Relaxed surfaces of Ag2SiHgTe2Se2 (C2)

Miller indices refer to the conventional cell with roughly a = 8.8 Å, b = 11.5 Å, c = 6.2 Å, beta = 135.0°. A slab's termination, or an adsorbate's site, needn't be the most stable one. Unless it was free, the lattice is the bulk crystal's, which may come from another functional.

A (11-1) slab (12 Ag, 6 Hg, 12 Se, 6 Si and 12 Te atoms), relaxed in r2SCAN with the first 22 atoms held:
48
Lattice="6.3299 0 0 -0.0036 13.2756 0 0 0 30.8329" pbc="T T F"
Se 4.525 1.041 11.755
Se 1.358 7.679 11.755
Ag 6.326 2.974 12.678
Ag 3.159 9.612 12.678
Te 4.545 4.971 13.407
Te 1.379 11.609 13.407
Hg 3.161 0.367 14.052
Hg 6.324 7.005 14.052
Se 1.798 2.643 14.794
Se 4.961 9.281 14.794
Si 3.159 4.37 15.442
Si 6.323 11.007 15.442
Te 1.774 6.389 16.095
Te 4.937 13.027 16.095
Ag 6.324 2.122 16.628
Ag 3.158 8.759 16.628
Se 4.521 3.929 17.233
Se 1.355 10.567 17.233
Ag 6.323 5.863 18.155
Ag 3.156 12.5 18.155
Te 1.379 1.222 18.884
Te 4.542 7.86 18.884
Te 1.076 8.44 7.705
Te 4.333 2.173 7.827
Ag 0.025 0.631 8.506
Hg 3.104 9.586 8.914
Hg 5.923 4.048 9.153
Se 4.817 6.458 9.258
Se 2.077 12.793 9.363
Si 0.013 8.017 9.944
Si 3.149 1.43 9.966
Te 5.042 10.126 10.635
Te 1.804 3.492 10.662
Ag 3.178 5.906 11.212
Ag 0.09 12.63 11.151
Hg 3.252 3.105 19.762
Hg 0.087 9.648 19.847
Se 1.912 5.451 20.033
Se 5.003 12.046 20.09
Si 6.315 0.478 20.891
Si 3.22 7.143 20.965
Ag 6.215 5.586 21.472
Ag 2.905 11.57 21.473
Te 5.18 2.616 21.705
Te 1.824 9.064 21.853
Ag 3.084 1.155 22.391
Se 1.066 13.008 22.731
Se 4.308 6.496 22.768

A (11-1) slab (6 Ag, 3 Hg, 6 Se, 3 Si and 6 Te atoms), relaxed in r2SCAN with the first 10 atoms held:
24
Lattice="6.3299 0 0 3.1631 6.6378 0 0 0 30.1038" pbc="T T F"
Ag 6.326 2.974 11.949
Te 4.545 4.971 12.678
Hg 3.161 0.367 13.323
Se 1.798 2.643 14.065
Si 3.159 4.37 14.713
Te 8.103 6.389 15.366
Ag 6.324 2.122 15.899
Se 4.521 3.929 16.504
Ag 6.323 5.863 17.426
Te 1.379 1.222 18.155
Te 4.559 1.996 7.233
Hg 5.941 4.007 8.428
Se 4.962 6.484 8.514
Si 3.22 1.473 9.241
Te 1.858 3.517 9.984
Ag 3.215 5.941 10.332
Se 4.55 1.028 11.099
Hg 3.309 3.125 18.75
Se 8.179 5.481 19.454
Si 6.315 0.577 20.18
Ag 6.069 5.381 20.833
Te 5.088 2.705 20.914
Ag 2.931 1.473 21.765
Se 4.168 6.567 22.117

A (110) slab (6 Ag, 3 Hg, 6 Se, 3 Si and 6 Te atoms), relaxed in r2SCAN with the first 10 atoms held:
24
Lattice="6.1926 0 0 -3.0945 6.6701 0 0 0 30.1365" pbc="T T F"
Se 1.378 5.563 11.793
Ag 3.094 3.582 12.772
Te 1.517 1.481 13.662
Ag -0.002 5.867 14.004
Se -1.382 3.853 14.966
Si -0.004 2.128 15.584
Te 4.668 0.167 16.1
Hg 3.093 4.674 16.956
Se 1.374 2.56 17.365
Ag 3.091 0.578 18.344
Te 0.92 4.674 7.66
Ag 3.135 5.878 8.394
Ag 2.654 2.946 8.8
Se 1.842 0.472 9.56
Si 0.025 5.266 9.958
Te -1.497 3.298 10.536
Hg -0.154 1.048 11.536
Te -1.555 5.111 19.191
Ag 0.356 3.12 19.833
Se 4.992 0.995 20.255
Si 3.165 5.905 21.118
Hg 2.872 1.637 21.69
Te 1.665 4.087 22.025
Se -1.693 6.451 22.811

A (010) slab (6 Ag, 3 Hg, 6 Se, 3 Si and 6 Te atoms), relaxed in r2SCAN with the first 10 atoms held:
24
Lattice="6.1926 0 0 0.0037 6.3299 0 0 0 31.664" pbc="T T F"
Ag 3.096 0 12.721
Hg 0.002 3.165 13.071
Te 1.52 1.385 14.569
Te 4.676 4.945 14.569
Ag 3.098 3.165 15.996
Si 0 0 16.051
Se 4.815 1.363 17.276
Se 1.382 4.967 17.276
Ag 0.002 3.165 18.593
Hg 3.096 0 18.943
Hg 3.096 0 8.312
Te 1.417 2.043 8.534
Te 4.779 4.287 8.534
Ag 0 0 9.92
Si 3.098 3.165 10.148
Se 4.442 1.751 11.315
Se 1.754 4.579 11.315
Te 1.565 1.763 20.396
Te 4.632 4.567 20.396
Si 3.098 3.165 21.91
Ag 0 0 22.005
Ag 3.096 0 23.187
Se 4.565 1.996 23.183
Se 1.631 4.334 23.183
